Relaxed crystal structures

KPtAu (Cmcm), relaxed in r2SCAN:
{"group": "Cmcm", "cell": {"a": 5.495, "b": 9.727, "c": 9.422}, "sites": [["K", "8f", 0, 0.3289, 0.0663], ["Au", "4a", 0, 0, 0], ["Au", "4c", 0, 0.8207, 0.25], ["Pt", "8g", 0.2554, 0.073, 0.25]]}

K2Pt3Ge (Cmcm), relaxed in r2SCAN:
{"group": "Cmcm", "cell": {"a": 5.669, "b": 8.937, "c": 9.312}, "sites": [["K", "8f", 0, 0.3384, 0.0609], ["Pt", "4a", 0, 0, 0], ["Ge", "4c", 0, 0.8589, 0.25], ["Pt", "8g", 0.2613, 0.0944, 0.25]]}

K2Pt3Au (Cmcm), relaxed in r2SCAN:
{"group": "Cmcm", "cell": {"a": 5.436, "b": 9.813, "c": 9.127}, "sites": [["K", "8f", 0, 0.3258, 0.066], ["Pt", "4a", 0, 0, 0], ["Au", "4c", 0, 0.8143, 0.25], ["Pt", "8g", 0.2494, 0.067, 0.25]]}

KPtAu (Imma), relaxed in r2SCAN:
{"group": "Imma", "cell": {"a": 5.529, "b": 5.731, "c": 7.872}, "sites": [["K", "4e", 0, 0.25, 0.6236], ["Au", "4a", 0, 0, 0], ["Pt", "4c", 0.25, 0.25, 0.25]]}

K3Pt5Ge (Imma), relaxed in r2SCAN:
{"group": "Imma", "cell": {"a": 5.627, "b": 16.003, "c": 7.763}, "sites": [["K", "8h", 0, 0.0899, 0.614], ["K", "4e", 0, 0.25, 0.3676], ["Ge", "4a", 0, 0, 0], ["Pt", "8g", 0.25, 0.0716, 0.25], ["Pt", "8h", 0, 0.1607, -0.0063], ["Pt", "4d", 0.25, 0.25, 0.75]]}

K3Pt4Au2 (Imma), relaxed in r2SCAN:
{"group": "Imma", "cell": {"a": 5.5, "b": 16.989, "c": 7.823}, "sites": [["K", "8h", 0, 0.0841, 0.6238], ["K", "4e", 0, 0.25, 0.3737], ["Pt", "4a", 0, 0, 0], ["Pt", "8g", 0.25, 0.0769, 0.25], ["Au", "8h", 0, 0.1646, -0.0007], ["Pt", "4d", 0.25, 0.25, 0.75]]}

K3Pt5Au (Imma), relaxed in r2SCAN:
{"group": "Imma", "cell": {"a": 5.495, "b": 16.679, "c": 7.789}, "sites": [["K", "8h", 0, 0.0833, 0.6265], ["K", "4e", 0, 0.25, 0.3787], ["Au", "4a", 0, 0, 0], ["Pt", "8g", 0.25, 0.0893, 0.25], ["Pt", "8h", 0, 0.1695, 0.0028], ["Pt", "4d", 0.25, 0.25, 0.75]]}
